Relaxed structures: Pnma TiSi(001) on P21/c Bi2O3(11-1)

3 cells of TiSi(001) on 1 of Bi2O3(11-1), with [110] along [101]; the film is strained by +2.5% and +0.1% in the plane and −0.5% along its normal. The learned potential PET-MAD placed the film on the substrate, for up to three pairs of terminations. DFT then relaxed up to 6 Å on each side of the interface, with the rest of the substrate held and the rest of the film rigid, and the same atoms of each slab alone.

The interface (40 Bi, 60 O, 30 Si and 30 Ti atoms), relaxed in r2SCAN+rVV10:
160
Lattice="7.495 0 0 2.348 9.6882 0 0 0 48" pbc="T T F"
Bi 0.905 1.669 7.041
O 6.527 2.749 6.976
Bi 5.161 0.439 7.122
O 4.873 5.377 7.299
O 9.75 9.609 7.562
O 3.082 1.116 7.741
Bi 2.728 4.806 7.655
O 6.998 8.149 7.68
Bi 4.795 7.592 8.194
O 8.002 5.158 8.341
Bi 6.093 4.132 8.508
O 2.824 6.531 8.791
O 5.373 1.019 9.179
O 0.917 1.921 9.215
O 3.396 3.735 9.357
Bi 8.015 7.04 9.397
O 5.865 6.51 9.695
Bi 3.162 1.479 9.816
Bi 7.298 0.209 10.013
O 4.522 9.041 10.069
O 8.627 5.824 11.346
Bi 3.374 4.88 11.377
Bi 7.568 3.623 11.533
O 7.237 8.405 11.683
O 7.089 1.446 11.872
Bi 5.028 7.827 11.922
O 2.318 3.143 11.959
O 5.35 4.068 12.188
O 2.776 8.272 12.616
Bi 4.73 0.959 12.765
Bi 8.364 7.198 13.029
O 5.17 9.573 13.179
O 7.744 4.089 13.606
O 3.281 5.014 13.836
Bi 0.57 0.33 13.872
O 6.005 6.711 13.922
O 8.202 9.431 14.121
Bi 5.492 4.559 14.283
Bi 2.156 3.296 14.439
O 4.515 2.284 14.547
O 3.431 8.86 15.722
Bi 5.79 7.848 15.829
Bi 2.455 6.585 15.985
O 7.239 1.713 16.147
O 1.942 4.433 16.346
Bi 5.028 1.125 16.396
O 4.665 6.129 16.433
O 7.698 7.055 16.662
O 2.776 1.57 17.09
Bi 7.078 3.945 17.239
Bi 0.869 0.497 17.503
O 5.17 2.872 17.652
O 2.597 7.076 18.08
Bi 2.918 3.317 18.346
O 5.629 8.001 18.31
O 6.005 0.01 18.396
O 0.707 2.729 18.595
Bi 7.84 7.546 18.757
Bi 4.504 6.282 18.913
O 6.863 5.271 19.02
O 3.431 2.159 20.196
Bi 5.79 1.147 20.303
Bi 4.803 9.572 20.459
O 2.092 4.7 20.621
O 4.29 7.419 20.82
Bi 7.376 4.112 20.87
O 7.014 9.116 20.907
O 0.203 0.353 21.136
O 5.124 4.557 21.564
Bi 1.931 6.932 21.713
Bi 3.216 3.484 21.977
O 7.518 5.859 22.127
O 2.597 0.374 22.554
O 5.629 1.3 22.784
O 0.784 3.011 22.792
Bi 5.266 6.304 22.82
O 3.061 5.759 23.087
Bi 0.365 0.784 23.241
O 9.192 8.35 23.378
Bi 6.898 9.236 23.384
Bi 8.087 4.034 24.634
O 5.642 5.137 24.682
Bi 4.785 2.767 24.924
Bi 2.39 7.109 25.314
O 4.577 7.85 25.312
O 4.517 0.593 25.411
O 6.87 2.505 25.35
O 2.254 2.917 25.369
O 7.564 7.497 26.03
Bi 2.065 0.204 26.526
Bi 5.607 6.324 26.532
O 2.422 9.008 26.452
O 3.355 5.905 26.908
O 4.492 3.232 27.016
Bi 7.892 9.202 27.22
Bi 2.495 4.003 27.411
O 5.433 8.594 28.061
O 7.493 4.943 28.159
O 1.621 1.612 28.273
Bi 6.004 2.67 28.622
Ti 7.641 5.211 29.874
Ti 5.838 8.456 29.876
Ti 1.859 1.905 30.012
Si 8.31 7.717 29.993
Si 4.283 1.177 30.156
Si 2.557 4.425 30.224
Si 5.374 6.054 30.974
Si 3.668 9.258 31.065
Si 7.192 2.796 31.185
Ti 4.654 3.493 31.22
Ti 2.853 6.762 31.226
Ti 6.338 0.255 31.272
Ti 3.466 0.722 32.55
Si 6.74 4.729 32.533
Ti 7.513 7.223 32.507
Si 5.048 7.913 32.523
Si 1.003 1.427 32.612
Ti 1.699 3.949 32.585
Si 3.882 3.081 33.613
Si 2.15 6.302 33.624
Si 7.95 9.53 33.642
Ti 6.349 2.367 33.706
Ti 4.627 5.607 33.682
Ti 2.926 8.804 33.688
Ti 1.773 1.899 35.001
Ti 7.537 5.134 34.972
Ti 5.824 8.355 34.968
Si 4.236 1.185 35.07
Si 2.52 4.414 35.07
Si 8.299 7.644 35.07
Si 7.125 2.8 36.109
Si 5.409 6.029 36.109
Si 3.694 9.259 36.109
Ti 6.377 0.281 36.191
Ti 4.661 3.51 36.191
Ti 2.946 6.74 36.191
Ti 3.451 0.738 37.478
Si 0.992 1.46 37.528
Ti 1.736 3.967 37.478
Si 6.771 4.689 37.528
Ti 7.515 7.196 37.478
Si 5.056 7.918 37.528
Ti 6.33 2.35 38.626
Si 3.868 3.065 38.59
Ti 4.614 5.579 38.626
Si 2.152 6.294 38.59
Ti 2.898 8.809 38.626
Si 7.931 9.524 38.59
Ti 1.741 1.871 39.919
Ti 7.521 5.101 39.919
Ti 5.805 8.33 39.919
Si 4.229 1.175 40.127
Si 2.513 4.404 40.127
Si 8.293 7.633 40.127
Ti 6.558 0.387 40.953
Ti 4.842 3.616 40.953
Ti 3.126 6.845 40.953
Si 7.189 2.821 41.054
Si 5.473 6.05 41.054
Si 3.758 9.28 41.054

The strained slab of Pnma TiSi(001) alone (30 Si and 30 Ti atoms), relaxed in r2SCAN+rVV10:
60
Lattice="7.495 0 0 2.348 9.6882 0 0 0 24" pbc="T T F"
Si 4.288 1.196 6.505
Si 2.573 4.425 6.505
Si 8.352 7.654 6.505
Ti 1.95 1.998 6.606
Ti 7.729 5.228 6.606
Ti 6.013 8.457 6.606
Si 7.136 2.798 7.422
Si 5.42 6.028 7.422
Si 3.705 9.257 7.422
Ti 6.323 0.241 7.664
Ti 4.608 3.47 7.664
Ti 2.892 6.7 7.664
Ti 3.424 0.712 8.957
Si 0.957 1.433 8.981
Ti 1.708 3.942 8.957
Si 6.736 4.662 8.981
Ti 7.487 7.171 8.957
Si 5.02 7.892 8.981
Ti 6.326 2.336 10.083
Si 3.861 3.053 10.052
Ti 4.61 5.566 10.083
Si 2.146 6.282 10.052
Ti 2.894 8.795 10.083
Si 7.925 9.511 10.052
Ti 1.752 1.885 11.395
Ti 7.532 5.114 11.395
Ti 5.816 8.344 11.395
Si 4.218 1.165 11.479
Si 2.502 4.394 11.479
Si 8.281 7.623 11.479
Si 7.107 2.78 12.518
Si 5.391 6.009 12.518
Si 3.676 9.239 12.518
Ti 6.359 0.261 12.6
Ti 4.643 3.49 12.6
Ti 2.928 6.72 12.6
Ti 3.433 0.718 13.887
Si 0.974 1.44 13.937
Ti 1.718 3.947 13.887
Si 6.754 4.669 13.937
Ti 7.497 7.176 13.887
Si 5.038 7.898 13.937
Ti 6.312 2.33 15.035
Si 3.85 3.045 14.998
Ti 4.596 5.559 15.035
Si 2.134 6.274 14.998
Ti 2.881 8.789 15.035
Si 7.914 9.504 14.998
Ti 1.724 1.851 16.328
Ti 7.503 5.08 16.328
Ti 5.787 8.31 16.328
Si 4.211 1.155 16.536
Si 2.495 4.384 16.536
Si 8.275 7.613 16.536
Ti 6.54 0.366 17.362
Ti 4.824 3.596 17.362
Ti 3.108 6.825 17.362
Si 7.171 2.801 17.463
Si 5.455 6.03 17.463
Si 3.74 9.26 17.463
